Relaxed structures from a DFT study of Cd on Mo's site at the coherent twin boundary on (112) in Mo (Im-3m)

They can include metastable forms and reference structures, such as a clean host or a free molecule. Learned potentials proposed many of the starting structures, and made any amorphous part.

A guest at one site (CdMo167), relaxed in r2SCAN with the slip held:
168
Lattice="0 -8.9119 0 8.1861 4.4559 0 0 0 36.1514" pbc="T T T"
Mo 0.903 -6.684 1.225
Mo 3.637 -6.684 1.224
Mo 0.906 -2.228 1.225
Mo 3.632 -2.228 1.225
Mo 6.361 -2.228 1.224
Mo 6.361 2.228 1.228
Mo 2.727 -4.457 2.508
Mo 5.456 -4.452 2.507
Mo 2.727 0.001 2.508
Mo 5.456 -0.004 2.507
Mo 8.184 0.001 2.512
Mo 8.184 4.455 2.512
Mo 1.826 -6.684 3.794
Mo 1.821 -2.228 3.804
Mo 4.548 -2.228 3.803
Mo 7.275 -2.228 3.791
Mo 4.545 2.228 3.813
Mo 7.276 2.228 3.794
Mo 3.652 -4.465 5.071
Mo 6.374 -4.459 5.081
Mo 0.918 -4.449 5.07
Mo 0.918 -0.007 5.07
Mo 3.652 0.009 5.071
Mo 6.374 0.003 5.081
Mo 8.176 -2.228 6.306
Mo 2.71 -6.684 6.377
Mo 2.725 -2.228 6.363
Mo 5.441 -2.228 6.368
Mo 5.469 2.228 6.372
Mo 8.172 2.228 6.366
Mo 4.557 -4.464 7.619
Mo 1.849 -4.416 7.608
Mo 7.289 -4.439 7.638
Mo 1.849 -0.04 7.608
Mo 4.557 0.008 7.619
Mo 7.289 -0.017 7.638
Cd 0.831 -6.684 8.986
Mo 3.71 -6.684 8.986
Mo 0.903 -2.228 8.986
Mo 3.632 -2.228 8.986
Mo 6.217 -2.228 8.986
Mo 6.39 2.228 8.986
Mo 7.289 -4.439 10.334
Mo 7.289 -0.017 10.334
Mo 4.557 -4.464 10.353
Mo 1.849 -4.416 10.364
Mo 1.849 -0.04 10.364
Mo 4.557 0.008 10.353
Mo 2.71 -6.684 11.595
Mo 2.725 -2.228 11.609
Mo 5.441 -2.228 11.604
Mo 5.469 2.228 11.6
Mo 8.172 2.228 11.606
Mo 8.176 -2.228 11.666
Mo 3.652 -4.465 12.901
Mo 6.374 -4.459 12.891
Mo 0.918 -4.449 12.902
Mo 0.918 -0.007 12.902
Mo 3.652 0.009 12.901
Mo 6.374 0.003 12.891
Mo 1.826 -6.684 14.178
Mo 1.821 -2.228 14.168
Mo 4.548 -2.228 14.169
Mo 7.275 -2.228 14.181
Mo 4.545 2.228 14.159
Mo 7.276 2.228 14.178
Mo 2.727 -4.457 15.464
Mo 5.456 -4.452 15.465
Mo 2.727 0.001 15.464
Mo 5.456 -0.004 15.465
Mo 8.184 0.001 15.46
Mo 8.184 4.455 15.46
Mo 0.903 -6.684 16.747
Mo 3.637 -6.684 16.748
Mo 0.906 -2.228 16.747
Mo 3.632 -2.228 16.747
Mo 6.361 -2.228 16.748
Mo 6.361 2.228 16.744
Mo 1.815 -4.456 18.03
Mo 4.544 -4.456 18.033
Mo 7.273 -4.457 18.034
Mo 1.815 0 18.03
Mo 4.544 0 18.033
Mo 7.273 0.001 18.034
Mo 2.726 -6.684 19.315
Mo 2.726 -2.228 19.316
Mo 5.455 -2.228 19.313
Mo 8.184 -2.228 19.315
Mo 5.454 2.228 19.317
Mo 8.183 2.228 19.314
Mo 0.909 -4.456 20.601
Mo 3.637 -4.456 20.601
Mo 6.365 -4.456 20.601
Mo 0.909 0 20.601
Mo 3.637 0 20.601
Mo 6.365 0 20.601
Mo 1.814 -6.684 21.89
Mo 1.813 -2.228 21.89
Mo 4.542 -2.228 21.89
Mo 7.27 -2.228 21.89
Mo 4.542 2.228 21.889
Mo 7.27 2.228 21.89
Mo 2.72 -4.457 23.169
Mo 5.449 -4.456 23.168
Mo 8.177 -4.456 23.168
Mo 2.72 0.001 23.169
Mo 5.449 0 23.168
Mo 8.177 0 23.168
Mo 0.919 -6.684 24.455
Mo 3.647 -6.684 24.455
Mo 0.919 -2.228 24.454
Mo 3.647 -2.228 24.455
Mo 6.376 -2.228 24.455
Mo 6.376 2.228 24.454
Mo 1.82 -4.456 25.707
Mo 4.549 -4.456 25.706
Mo 7.278 -4.456 25.707
Mo 1.82 0 25.707
Mo 4.549 0 25.706
Mo 7.278 0 25.707
Mo 0.024 -6.684 27.062
Mo 2.754 -6.684 27.062
Mo 0.024 -2.228 27.062
Mo 2.753 -2.228 27.062
Mo 5.481 -2.228 27.062
Mo 5.482 2.228 27.062
Mo 1.82 -4.456 28.417
Mo 4.549 -4.456 28.417
Mo 7.278 -4.456 28.416
Mo 1.82 0 28.417
Mo 4.549 0 28.417
Mo 7.278 0 28.416
Mo 0.919 -6.684 29.669
Mo 3.647 -6.684 29.668
Mo 0.919 -2.228 29.67
Mo 3.647 -2.228 29.669
Mo 6.376 -2.228 29.669
Mo 6.376 2.228 29.669
Mo 2.72 -4.457 30.955
Mo 5.449 -4.456 30.955
Mo 8.177 -4.456 30.955
Mo 2.72 0.001 30.955
Mo 5.449 0 30.955
Mo 8.177 0 30.955
Mo 1.814 -6.684 32.233
Mo 1.813 -2.228 32.234
Mo 4.542 -2.228 32.233
Mo 7.27 -2.228 32.234
Mo 4.542 2.228 32.234
Mo 7.27 2.228 32.233
Mo 0.909 -4.456 33.522
Mo 3.637 -4.456 33.523
Mo 6.365 -4.456 33.522
Mo 0.909 0 33.522
Mo 3.637 0 33.523
Mo 6.365 0 33.522
Mo 2.726 -6.684 34.808
Mo 2.726 -2.228 34.807
Mo 5.455 -2.228 34.81
Mo 8.184 -2.228 34.808
Mo 5.454 2.228 34.807
Mo 8.183 2.228 34.809
Mo 1.815 -4.456 36.093
Mo 4.544 -4.456 36.09
Mo 7.273 -4.457 36.09
Mo 1.815 0 36.093
Mo 4.544 0 36.09
Mo 7.273 0.001 36.09

A guest at one site (CdMo167), relaxed in r2SCAN with the slip held:
168
Lattice="0 -8.9119 0 8.1861 4.4559 0 0 0 36.1514" pbc="T T T"
Mo 0.905 -6.683 1.227
Mo 3.635 -6.686 1.224
Mo 0.905 -2.229 1.227
Mo 3.635 -2.226 1.224
Mo 6.367 -2.231 1.223
Mo 6.367 2.231 1.223
Mo 2.728 -4.456 2.515
Mo 5.457 -4.456 2.512
Mo 2.73 0 2.499
Mo 5.446 0 2.524
Mo 8.18 0 2.506
Mo 8.185 4.456 2.507
Mo 1.827 -6.673 3.794
Mo 1.827 -2.239 3.794
Mo 4.564 -2.216 3.795
Mo 7.279 -2.221 3.799
Mo 4.564 2.216 3.795
Mo 7.279 2.221 3.799
Mo 0.898 0 5.02
Mo 0.912 -4.456 5.079
Mo 3.665 -4.456 5.069
Mo 6.369 -4.456 5.084
Mo 3.631 0 5.11
Mo 6.409 0 5.088
Mo 2.761 -6.631 6.34
Mo 2.761 -2.281 6.34
Mo 0.015 -6.716 6.393
Mo 0.015 -2.196 6.393
Mo 5.47 -2.226 6.364
Mo 5.47 2.226 6.364
Mo 1.842 -4.456 7.608
Mo 4.573 -4.456 7.64
Mo 7.221 -4.456 7.643
Cd 1.863 0 7.647
Mo 4.668 0 7.621
Mo 7.32 0 7.631
Mo 3.632 -6.697 8.971
Mo 0.864 -6.636 9.035
Mo 0.864 -2.276 9.035
Mo 3.632 -2.215 8.971
Mo 6.353 -2.224 9.008
Mo 6.353 2.224 9.008
Mo 1.806 -4.456 10.339
Mo 4.531 -4.456 10.337
Mo 7.274 -4.456 10.368
Mo 1.807 0 10.378
Mo 4.541 0 10.351
Mo 7.257 0 10.358
Mo 2.718 -6.686 11.613
Mo 2.718 -2.226 11.613
Mo 5.44 -2.228 11.609
Mo 8.167 -2.221 11.606
Mo 5.44 2.228 11.609
Mo 8.167 2.221 11.606
Mo 0.912 -4.456 12.89
Mo 3.633 -4.456 12.88
Mo 6.363 -4.456 12.892
Mo 0.908 0 12.891
Mo 3.638 0 12.891
Mo 6.364 0 12.898
Mo 1.819 -6.683 14.172
Mo 1.819 -2.229 14.172
Mo 4.547 -2.228 14.174
Mo 7.276 -2.23 14.17
Mo 4.547 2.228 14.174
Mo 7.276 2.23 14.17
Mo 2.724 -4.456 15.459
Mo 5.45 -4.456 15.459
Mo 8.181 -4.456 15.465
Mo 2.721 0 15.46
Mo 5.453 0 15.46
Mo 8.182 0 15.462
Mo 0.907 -6.684 16.747
Mo 3.636 -6.685 16.746
Mo 0.907 -2.228 16.747
Mo 3.636 -2.227 16.746
Mo 6.365 -2.227 16.748
Mo 6.365 2.227 16.748
Mo 1.82 -4.456 18.03
Mo 4.549 -4.456 18.03
Mo 7.277 -4.456 18.028
Mo 1.821 0 18.031
Mo 4.548 0 18.03
Mo 7.276 0 18.029
Mo 0.004 -6.684 19.313
Mo 2.732 -6.684 19.313
Mo 0.004 -2.228 19.313
Mo 2.732 -2.228 19.313
Mo 5.461 -2.229 19.313
Mo 5.461 2.229 19.313
Mo 0.915 -4.456 20.599
Mo 3.644 -4.456 20.599
Mo 6.373 -4.456 20.6
Mo 0.915 0 20.599
Mo 3.645 0 20.599
Mo 6.374 0 20.599
Mo 1.822 -6.684 21.888
Mo 1.822 -2.228 21.888
Mo 4.55 -2.228 21.888
Mo 7.279 -2.228 21.888
Mo 4.55 2.228 21.888
Mo 7.279 2.228 21.888
Mo 0 -4.456 23.166
Mo 2.728 -4.456 23.166
Mo 5.457 -4.456 23.166
Mo 0 0 23.167
Mo 2.728 0 23.166
Mo 5.457 0 23.167
Mo 0.926 -6.684 24.452
Mo 3.655 -6.684 24.452
Mo 0.926 -2.228 24.452
Mo 3.655 -2.228 24.452
Mo 6.384 -2.228 24.452
Mo 6.384 2.228 24.452
Mo 1.829 -4.456 25.705
Mo 4.557 -4.456 25.705
Mo 7.285 -4.456 25.704
Mo 1.829 0 25.706
Mo 4.557 0 25.705
Mo 7.286 0 25.706
Mo 0.022 -6.684 27.059
Mo 2.749 -6.684 27.059
Mo 0.022 -2.228 27.059
Mo 2.749 -2.228 27.059
Mo 5.48 -2.228 27.06
Mo 5.48 2.228 27.06
Mo 1.809 -4.456 28.414
Mo 4.538 -4.456 28.416
Mo 7.266 -4.456 28.413
Mo 1.808 0 28.417
Mo 4.539 0 28.414
Mo 7.266 0 28.417
Mo 0.91 -6.684 29.668
Mo 3.638 -6.684 29.667
Mo 0.91 -2.228 29.668
Mo 3.638 -2.228 29.667
Mo 6.366 -2.228 29.667
Mo 6.366 2.228 29.667
Mo 2.711 -4.456 30.954
Mo 5.439 -4.456 30.953
Mo 8.168 -4.456 30.956
Mo 2.712 0 30.953
Mo 5.438 0 30.955
Mo 8.169 0 30.954
Mo 1.806 -6.684 32.231
Mo 1.806 -2.228 32.231
Mo 4.535 -2.229 32.234
Mo 7.263 -2.228 32.231
Mo 4.535 2.229 32.234
Mo 7.263 2.228 32.231
Mo 0.901 -4.456 33.523
Mo 3.629 -4.456 33.52
Mo 6.36 -4.456 33.524
Mo 0.902 0 33.52
Mo 3.629 0 33.522
Mo 6.359 0 33.521
Mo 2.721 -6.685 34.808
Mo 2.721 -2.227 34.808
Mo 5.448 -2.227 34.805
Mo 8.179 -2.227 34.805
Mo 5.448 2.227 34.805
Mo 8.179 2.227 34.805
Mo 1.813 -4.456 36.091
Mo 4.539 -4.456 36.092
Mo 7.268 -4.456 36.088
Mo 1.812 0 36.095
Mo 4.544 0 36.091
Mo 7.266 0 36.094

A guest at one site (CdMo167), relaxed in r2SCAN with the slip held:
168
Lattice="0 -8.9119 0 8.1861 4.4559 0 0 0 36.1514" pbc="T T T"
Mo 0.915 -6.684 1.214
Mo 3.633 -6.684 1.235
Mo 0.912 -2.228 1.23
Mo 3.64 -2.228 1.229
Mo 6.368 -2.228 1.224
Mo 6.367 2.228 1.223
Mo 2.737 -4.465 2.503
Mo 5.452 -4.462 2.509
Mo 0.001 -4.446 2.504
Mo 0.001 -0.01 2.504
Mo 2.737 0.009 2.503
Mo 5.452 0.006 2.509
Mo 7.258 -2.228 3.735
Mo 1.807 -6.684 3.819
Mo 1.829 -2.228 3.796
Mo 4.536 -2.228 3.804
Mo 4.574 2.228 3.809
Mo 7.261 2.228 3.799
Mo 0.933 -4.397 5.048
Mo 0.933 -0.059 5.048
Mo 3.645 -4.457 5.075
Mo 6.382 -4.432 5.104
Mo 3.645 0.001 5.075
Mo 6.382 -0.024 5.104
Mo 2.786 -6.684 6.355
Mo 2.704 -2.228 6.387
Mo 5.368 -2.228 6.378
Cd 8.179 -2.228 6.393
Mo 5.441 2.228 6.374
Mo 8.163 2.228 6.371
Mo 1.788 -4.477 7.611
Mo 4.529 -4.457 7.641
Mo 1.788 0.021 7.611
Mo 4.529 0.001 7.641
Mo 7.227 -4.513 7.68
Mo 7.227 0.057 7.68
Mo 0.936 -6.684 9.046
Mo 3.633 -6.684 8.995
Mo 0.906 -2.228 8.996
Mo 3.606 -2.228 8.992
Mo 6.343 -2.228 8.984
Mo 6.343 2.228 8.999
Mo 1.837 -4.459 10.346
Mo 1.837 0.003 10.346
Mo 4.56 -4.456 10.352
Mo 7.294 -4.456 10.364
Mo 4.56 0 10.352
Mo 7.294 0 10.364
Mo -0.001 -6.684 11.607
Mo 2.732 -6.684 11.613
Mo 0 -2.228 11.596
Mo 2.725 -2.228 11.605
Mo 5.461 -2.228 11.595
Mo 5.456 2.228 11.612
Mo 0.927 -4.457 12.893
Mo 3.654 -4.453 12.889
Mo 6.383 -4.455 12.891
Mo 0.927 0.001 12.893
Mo 3.654 -0.003 12.889
Mo 6.383 -0.001 12.891
Mo 1.826 -6.684 14.169
Mo 1.826 -2.228 14.169
Mo 4.556 -2.228 14.169
Mo 7.284 -2.228 14.168
Mo 4.555 2.228 14.174
Mo 7.285 2.228 14.17
Mo 0 -4.456 15.461
Mo 2.73 -4.455 15.46
Mo 5.457 -4.456 15.46
Mo 0 0 15.461
Mo 2.73 -0.001 15.46
Mo 5.457 0 15.46
Mo 0.909 -6.684 16.745
Mo 3.637 -6.684 16.744
Mo 0.908 -2.228 16.745
Mo 3.637 -2.228 16.744
Mo 6.366 -2.228 16.745
Mo 6.366 2.228 16.746
Mo 1.818 -4.455 18.029
Mo 4.547 -4.456 18.029
Mo 7.275 -4.455 18.028
Mo 1.818 0 18.029
Mo 4.547 0 18.029
Mo 7.275 -0.001 18.028
Mo 2.726 -6.684 19.313
Mo 2.726 -2.228 19.312
Mo 5.454 -2.228 19.313
Mo 8.184 -2.228 19.312
Mo 5.455 2.228 19.312
Mo 8.184 2.228 19.312
Mo 0.907 -4.456 20.598
Mo 3.635 -4.456 20.598
Mo 6.364 -4.456 20.598
Mo 0.907 0 20.598
Mo 3.635 0 20.598
Mo 6.364 0 20.598
Mo 1.81 -6.684 21.887
Mo 1.81 -2.228 21.887
Mo 4.539 -2.228 21.887
Mo 7.267 -2.228 21.888
Mo 4.539 2.228 21.888
Mo 7.267 2.228 21.887
Mo 2.714 -4.456 23.165
Mo 5.443 -4.456 23.166
Mo 8.172 -4.456 23.166
Mo 2.714 0 23.165
Mo 5.443 0 23.166
Mo 8.172 0 23.166
Mo 0.911 -6.684 24.452
Mo 3.639 -6.684 24.451
Mo 0.911 -2.228 24.451
Mo 3.64 -2.228 24.451
Mo 6.368 -2.228 24.452
Mo 6.368 2.228 24.452
Mo 1.809 -4.456 25.704
Mo 4.538 -4.456 25.704
Mo 7.267 -4.456 25.704
Mo 1.809 0 25.704
Mo 4.538 0 25.704
Mo 7.267 0 25.704
Mo 0.009 -6.684 27.059
Mo 2.739 -6.684 27.06
Mo 0.011 -2.228 27.06
Mo 2.739 -2.228 27.058
Mo 5.468 -2.228 27.06
Mo 5.468 2.228 27.061
Mo 1.821 -4.457 28.413
Mo 4.551 -4.455 28.414
Mo 7.278 -4.455 28.415
Mo 1.821 0.001 28.413
Mo 4.551 -0.001 28.414
Mo 7.278 -0.001 28.415
Mo 0.924 -6.684 29.669
Mo 3.651 -6.684 29.669
Mo 0.922 -2.228 29.668
Mo 3.65 -2.228 29.668
Mo 6.38 -2.228 29.67
Mo 6.379 2.228 29.668
Mo 2.728 -4.455 30.955
Mo 5.455 -4.456 30.954
Mo 2.728 -0.001 30.955
Mo 5.455 0 30.954
Mo 8.185 0.001 30.953
Mo 8.185 4.455 30.953
Mo 1.82 -6.684 32.232
Mo 1.82 -2.228 32.232
Mo 4.552 -2.228 32.235
Mo 7.279 -2.228 32.23
Mo 4.55 2.228 32.232
Mo 7.278 2.228 32.233
Mo 0.918 -4.457 33.522
Mo 3.644 -4.456 33.52
Mo 6.376 -4.458 33.519
Mo 0.918 0.001 33.522
Mo 3.644 0 33.52
Mo 6.376 0.002 33.519
Mo 0.004 -6.684 34.811
Mo 2.738 -6.684 34.808
Mo 0.008 -2.228 34.809
Mo 2.734 -2.228 34.808
Mo 5.462 -2.228 34.805
Mo 5.461 2.228 34.81
Mo 1.826 -4.458 36.091
Mo 4.558 -4.453 36.089
Mo 7.281 -4.456 36.094
Mo 1.826 0.002 36.091
Mo 4.558 -0.003 36.089
Mo 7.281 0 36.094

A guest at one site (CdMo167), relaxed in r2SCAN with the slip held:
168
Lattice="0 -8.9119 0 8.1861 4.4559 0 0 0 36.1514" pbc="T T T"
Cd 0.911 -6.684 1.238
Mo 3.713 -6.684 1.229
Mo 0.911 -2.228 1.235
Mo 3.641 -2.228 1.242
Mo 6.296 -2.228 1.237
Mo 6.364 2.228 1.223
Mo 2.718 -4.479 2.512
Mo 5.455 -4.456 2.532
Mo 2.718 0.023 2.512
Mo 5.455 0 2.532
Mo 8.161 0.065 2.553
Mo 8.161 4.391 2.553
Mo 1.84 -2.228 3.822
Mo 4.531 -2.228 3.812
Mo 7.3 -2.228 3.796
Mo 4.568 2.228 3.821
Mo 7.274 2.228 3.822
Mo 1.845 -6.684 3.882
Mo 0.918 -4.448 5.104
Mo 3.653 -4.449 5.1
Mo 6.37 -4.447 5.104
Mo 0.918 -0.008 5.104
Mo 3.653 -0.007 5.1
Mo 6.37 -0.009 5.104
Mo 2.723 -6.684 6.39
Mo 2.725 -2.228 6.386
Mo 5.461 -2.228 6.372
Mo 8.175 -2.228 6.395
Mo 5.453 2.228 6.378
Mo 8.18 2.228 6.38
Mo 1.823 -4.455 7.636
Mo 4.548 -4.456 7.638
Mo 7.277 -4.455 7.64
Mo 1.823 -0.001 7.636
Mo 4.548 0 7.638
Mo 7.277 -0.001 7.64
Mo 0.9 -6.684 8.994
Mo 3.631 -6.684 8.993
Mo 0.9 -2.228 8.995
Mo 3.63 -2.228 8.991
Mo 6.355 -2.228 8.992
Mo 6.359 2.228 8.996
Mo 1.824 -4.455 10.35
Mo 4.555 -4.456 10.353
Mo 7.282 -4.455 10.351
Mo 1.824 -0.001 10.35
Mo 4.555 0 10.353
Mo 7.282 -0.001 10.351
Mo 2.722 -6.684 11.601
Mo 2.724 -2.228 11.602
Mo 5.451 -2.228 11.602
Mo 8.18 -2.228 11.602
Mo 5.452 2.228 11.601
Mo 8.181 2.228 11.602
Mo 0.92 -4.455 12.888
Mo 3.649 -4.456 12.888
Mo 6.378 -4.456 12.89
Mo 0.92 -0.001 12.888
Mo 3.649 0 12.888
Mo 6.378 0 12.89
Mo 1.825 -6.684 14.166
Mo 1.824 -2.228 14.166
Mo 4.553 -2.228 14.166
Mo 7.282 -2.228 14.166
Mo 4.553 2.228 14.166
Mo 7.282 2.228 14.166
Mo -0.001 -4.456 15.456
Mo 2.728 -4.456 15.456
Mo 5.456 -4.456 15.456
Mo -0.001 0 15.456
Mo 2.728 0 15.456
Mo 5.456 0 15.456
Mo 0.909 -6.684 16.742
Mo 3.638 -6.684 16.742
Mo 0.909 -2.228 16.741
Mo 3.637 -2.228 16.742
Mo 6.366 -2.228 16.742
Mo 6.366 2.228 16.741
Mo 1.819 -4.456 18.025
Mo 4.548 -4.456 18.025
Mo 7.277 -4.456 18.025
Mo 1.819 0 18.025
Mo 4.548 0 18.025
Mo 7.277 0 18.025
Mo 0 -6.684 19.308
Mo 2.729 -6.684 19.308
Mo 0.001 -2.228 19.308
Mo 2.729 -2.228 19.308
Mo 5.458 -2.228 19.308
Mo 5.458 2.228 19.308
Mo 0.91 -4.456 20.594
Mo 3.639 -4.456 20.593
Mo 6.368 -4.456 20.593
Mo 0.91 0 20.594
Mo 3.639 0 20.593
Mo 6.368 0 20.593
Mo 1.814 -6.684 21.883
Mo 1.814 -2.228 21.883
Mo 4.543 -2.228 21.883
Mo 7.271 -2.228 21.883
Mo 4.543 2.228 21.883
Mo 7.271 2.228 21.883
Mo 2.718 -4.456 23.161
Mo 5.447 -4.456 23.16
Mo 8.176 -4.456 23.161
Mo 2.718 0 23.161
Mo 5.447 0 23.16
Mo 8.176 0 23.161
Mo 0.914 -6.684 24.448
Mo 3.643 -6.684 24.446
Mo 0.914 -2.228 24.448
Mo 3.643 -2.228 24.447
Mo 6.372 -2.228 24.447
Mo 6.373 2.228 24.447
Mo 1.814 -4.456 25.7
Mo 4.543 -4.456 25.699
Mo 7.27 -4.456 25.7
Mo 1.814 0 25.7
Mo 4.543 0 25.699
Mo 7.27 0 25.7
Mo 0.01 -6.684 27.055
Mo 2.736 -6.684 27.054
Mo 0.009 -2.228 27.057
Mo 2.738 -2.228 27.055
Mo 5.468 -2.228 27.056
Mo 5.466 2.228 27.055
Mo 1.814 -4.457 28.411
Mo 4.541 -4.457 28.406
Mo 7.272 -4.457 28.408
Mo 1.814 0.001 28.411
Mo 4.541 0.001 28.406
Mo 7.272 0.002 28.408
Mo 0.912 -6.684 29.666
Mo 3.646 -6.684 29.665
Mo 0.916 -2.228 29.665
Mo 3.643 -2.228 29.664
Mo 6.37 -2.228 29.662
Mo 6.37 2.228 29.668
Mo 2.721 -4.458 30.949
Mo 5.452 -4.454 30.949
Mo 2.721 0.002 30.949
Mo 5.452 -0.002 30.949
Mo 8.177 -4.456 30.953
Mo 8.177 0 30.953
Mo 1.818 -6.684 32.219
Mo 1.814 -2.228 32.235
Mo 4.542 -2.228 32.235
Mo 7.27 -2.228 32.227
Mo 4.534 2.228 32.24
Mo 7.269 2.228 32.228
Mo 3.647 -4.465 33.513
Mo 6.362 -4.464 33.516
Mo 0.911 -4.447 33.513
Mo 0.911 -0.009 33.513
Mo 3.647 0.009 33.513
Mo 6.362 0.008 33.516
Mo 8.165 -2.228 34.742
Mo 2.711 -6.684 34.831
Mo 2.736 -2.228 34.805
Mo 5.443 -2.228 34.806
Mo 5.481 2.228 34.813
Mo 8.171 2.228 34.803
Mo 4.552 -4.456 36.088
Mo 1.843 -4.395 36.064
Mo 7.29 -4.431 36.109
Mo 1.843 -0.061 36.064
Mo 4.552 0 36.088
Mo 7.29 -0.024 36.109

A guest at one site (CdMo167), relaxed in r2SCAN with the slip held:
168
Lattice="0 -8.9119 0 8.1861 4.4559 0 0 0 36.1514" pbc="T T T"
Mo 3.625 -6.708 1.225
Mo 3.625 -2.204 1.225
Mo 6.364 -2.228 1.244
Mo 6.364 2.228 1.244
Mo 0.884 -6.622 1.269
Mo 0.884 -2.29 1.269
Mo 2.743 -4.456 2.532
Mo 5.434 -4.456 2.521
Mo 0.016 0 2.506
Mo 5.47 0 2.528
Mo 8.178 0 2.532
Mo 2.745 0 2.593
Mo 1.822 -6.676 3.826
Mo 1.822 -2.236 3.826
Mo 4.558 -2.234 3.821
Mo 7.273 -2.236 3.825
Mo 4.558 2.234 3.821
Mo 7.273 2.236 3.825
Mo 0.918 -4.456 5.092
Mo 3.649 -4.456 5.099
Mo 6.384 -4.456 5.087
Mo 0.913 0 5.105
Mo 3.652 0 5.099
Mo 6.376 0 5.093
Mo 2.721 -6.684 6.382
Mo 2.721 -2.228 6.382
Mo 5.447 -2.227 6.387
Mo 8.177 -2.23 6.386
Mo 5.447 2.227 6.387
Mo 8.177 2.23 6.386
Mo 1.823 -4.456 7.638
Mo 4.555 -4.456 7.634
Mo 7.278 -4.456 7.637
Mo 1.826 0 7.631
Mo 4.551 0 7.643
Mo 7.28 0 7.639
Mo 0.9 -6.685 8.993
Mo 3.628 -6.682 8.996
Mo 0.9 -2.227 8.993
Mo 3.628 -2.229 8.996
Mo 6.358 -2.227 8.996
Mo 6.358 2.227 8.996
Mo 4.554 -4.456 10.348
Mo 7.283 -4.456 10.35
Mo 1.826 0 10.348
Mo 1.827 -4.456 10.351
Mo 4.556 0 10.35
Mo 7.286 0 10.35
Mo 2.725 -6.685 11.601
Mo 2.725 -2.227 11.601
Mo 5.454 -2.228 11.603
Mo 8.182 -2.228 11.601
Mo 5.454 2.228 11.603
Mo 8.182 2.228 11.601
Mo 0.922 -4.456 12.889
Mo 3.649 -4.456 12.888
Mo 6.378 -4.456 12.888
Mo 0.921 0 12.888
Mo 3.649 0 12.888
Mo 6.378 0 12.889
Mo 1.825 -6.684 14.165
Mo 1.825 -2.228 14.165
Mo 4.554 -2.228 14.166
Mo 7.282 -2.228 14.166
Mo 4.554 2.228 14.166
Mo 7.282 2.228 14.166
Mo 0 -4.456 15.455
Mo 2.728 -4.456 15.456
Mo 5.457 -4.456 15.456
Mo 0 0 15.455
Mo 2.728 0 15.456
Mo 5.457 0 15.455
Mo 0.909 -6.684 16.741
Mo 3.638 -6.684 16.74
Mo 0.909 -2.228 16.741
Mo 3.638 -2.228 16.74
Mo 6.367 -2.228 16.741
Mo 6.367 2.228 16.741
Mo 1.819 -4.456 18.024
Mo 4.548 -4.456 18.024
Mo 7.276 -4.456 18.024
Mo 1.819 0 18.024
Mo 4.548 0 18.024
Mo 7.277 0 18.024
Mo 0 -6.684 19.307
Mo 2.729 -6.684 19.307
Mo 0 -2.228 19.307
Mo 2.729 -2.228 19.307
Mo 5.458 -2.228 19.307
Mo 5.458 2.228 19.307
Mo 0.91 -4.456 20.592
Mo 3.639 -4.456 20.593
Mo 6.367 -4.456 20.592
Mo 0.91 0 20.592
Mo 3.639 0 20.592
Mo 6.367 0 20.592
Mo 1.813 -6.684 21.882
Mo 1.813 -2.228 21.882
Mo 4.542 -2.228 21.882
Mo 7.271 -2.228 21.882
Mo 4.542 2.228 21.882
Mo 7.271 2.228 21.882
Mo 2.717 -4.456 23.159
Mo 5.446 -4.456 23.159
Mo 8.175 -4.456 23.16
Mo 2.717 0 23.16
Mo 5.446 0 23.16
Mo 8.175 0 23.16
Mo 0.913 -6.685 24.447
Mo 3.642 -6.684 24.446
Mo 0.913 -2.227 24.447
Mo 3.642 -2.228 24.446
Mo 6.371 -2.228 24.445
Mo 6.371 2.228 24.445
Mo 1.812 -4.456 25.697
Mo 4.539 -4.456 25.697
Mo 7.268 -4.456 25.697
Mo 1.812 0 25.7
Mo 4.542 0 25.698
Mo 7.27 0 25.699
Mo 0.01 -6.682 27.051
Mo 2.738 -6.685 27.054
Mo 0.01 -2.229 27.051
Mo 2.738 -2.227 27.054
Mo 5.466 -2.229 27.051
Mo 5.466 2.229 27.051
Mo 1.816 -4.456 28.41
Mo 4.544 -4.456 28.409
Mo 7.273 -4.456 28.405
Mo 1.812 0 28.417
Mo 4.547 0 28.411
Mo 7.269 0 28.413
Mo 0.918 -6.684 29.666
Mo 3.647 -6.686 29.662
Mo 0.918 -2.228 29.666
Mo 3.647 -2.226 29.662
Mo 6.378 -2.229 29.661
Mo 6.378 2.229 29.661
Mo 8.172 -4.456 30.949
Mo 2.725 0 30.943
Mo 8.176 0 30.949
Mo 2.721 -4.456 30.955
Mo 5.448 -4.456 30.955
Mo 5.44 0 30.96
Mo 1.816 -6.676 32.222
Mo 1.816 -2.236 32.222
Mo 4.552 -2.22 32.222
Mo 7.266 -2.221 32.226
Mo 4.552 2.22 32.222
Mo 7.266 2.221 32.226
Mo 0.895 -4.456 33.516
Mo 3.646 -4.456 33.516
Mo 6.355 -4.456 33.52
Mo 0.893 0 33.455
Mo 3.622 0 33.542
Mo 6.391 0 33.526
Mo 0.013 -6.708 34.823
Mo 2.754 -6.622 34.778
Mo 2.754 -2.29 34.778
Mo 0.013 -2.204 34.823
Mo 5.461 -2.228 34.804
Mo 5.461 2.228 34.804
Mo 1.819 -4.456 36.1
Mo 4.55 -4.456 36.108
Mo 7.205 -4.456 36.104
Cd 1.819 0 36.1
Mo 4.62 0 36.095
Mo 7.274 0 36.091
